Relaxed crystal structures

CuMgSi3N5 (Cc), relaxed in r2SCAN+rVV10:
{"group": "Cc", "cell": {"a": 15.134, "b": 5.454, "c": 4.927, "beta": 89.87}, "sites": [["Cu", "4a", 0, 0.3713, 0.785], ["Si", "4a", 0.0844, 0.1438, 0.284], ["Mg", "4a", 0.1861, 0.3389, 0.7641], ["Si", "4a", 0.2882, 0.1671, 0.2569], ["Si", "4a", 0.3881, 0.3358, 0.7568], ["N", "4a", -0.0128, 0.2807, 0.1812], ["N", "4a", 0.0882, 0.1349, 0.6297], ["N", "4a", 0.1861, 0.2903, 0.1878], ["N", "4a", 0.3036, 0.1345, 0.618], ["N", "4a", 0.3629, 0.3741, 0.1063]]}

CuBe2P2N5 (Cmc21), relaxed in r2SCAN+rVV10:
{"group": "Cmc2_1", "cell": {"a": 14.126, "b": 5.105, "c": 4.707}, "sites": [["Cu", "4a", 0, 0.3413, 0.785], ["P", "8b", 0.1059, 0.1621, 0.2765], ["Be", "8b", 0.2024, 0.3386, 0.7844], ["N", "4a", 0, 0.2785, 0.2], ["N", "8b", 0.1142, 0.1344, 0.6296], ["N", "8b", 0.193, 0.336, 0.1616]]}

CuAl3PN5 (I-42m), relaxed in r2SCAN+rVV10:
{"group": "I-42m", "cell": {"a": 4.404, "c": 41.251}, "sites": [["Al", "2a", 0, 0, 0], ["Al", "2b", 0, 0, 0.5], ["Al", "8h", 0, 0.5, 0.0526], ["Al", "8h", 0, 0.5, 0.1512], ["Al", "4d", 0, 0.5, 0.25], ["P", "4e", 0, 0, 0.1018], ["P", "4e", 0, 0, 0.2994], ["Cu", "4e", 0, 0, 0.3982], ["Cu", "4e", 0, 0, 0.2006], ["N", "8i", 0.2543, 0.2543, 0.0263], ["N", "8i", 0.2139, 0.2139, 0.9221], ["N", "8i", 0.21, 0.21, 0.1261], ["N", "8i", 0.2897, 0.2897, 0.8237], ["N", "8i", 0.2896, 0.2896, 0.2249]]}
